Relaxed surfaces of MoWC2 (P-6m2)

Miller indices refer to the conventional cell with roughly a = 2.9 Å, c = 5.7 Å. A slab's termination, or an adsorbate's site, needn't be the most stable one. Unless it was free, the lattice is the bulk crystal's, which may come from another functional.

A (0001) slab with Mo beyond the crystal's formula (C4Mo3W2), relaxed in r2SCAN:
9
Lattice="2.9122 0 0 -1.4561 2.522 0 0 0 26.0457" pbc="T T F"
Mo 0 0 7.419
C 0 1.681 8.756
W 0 0 10.196
C 0 1.681 11.603
Mo 0 0 13.023
C 0 1.681 14.443
W 0 0 15.85
C 0 1.681 17.29
Mo 0 0 18.627

A (0001) slab with W beyond the crystal's formula (C4Mo2W3), relaxed in r2SCAN:
9
Lattice="2.9122 0 0 -1.4561 2.522 0 0 0 26.0457" pbc="T T F"
W 0 0 7.408
C 0 1.681 8.752
Mo 0 0 10.195
C 0 1.681 11.605
W 0 0 13.023
C 0 1.681 14.441
Mo 0 0 15.851
C 0 1.681 17.293
W 0 0 18.638

A (0001) slab with C2Mo2 beyond the crystal's formula (C10Mo6W4), relaxed in r2SCAN:
20
Lattice="2.9122 0 0 0 5.0441 0 0 0 28.8726" pbc="T T F"
C 1.456 4.131 7.68
Mo 0 0.008 8.761
Mo 1.456 2.52 8.795
C 0 1.722 10.182
C 1.456 4.197 10.214
W 0 0.008 11.605
W 1.456 2.523 11.605
C 0 1.685 13.021
C 1.456 4.211 13.018
Mo 0 0.01 14.436
Mo 1.456 2.53 14.436
C 0 1.685 15.851
C 1.456 4.211 15.854
W 0 0.008 17.267
W 1.456 2.523 17.268
C 0 1.722 18.691
C 1.456 4.197 18.658
Mo 0 0.008 20.112
Mo 1.456 2.52 20.077
C 1.456 4.131 21.192
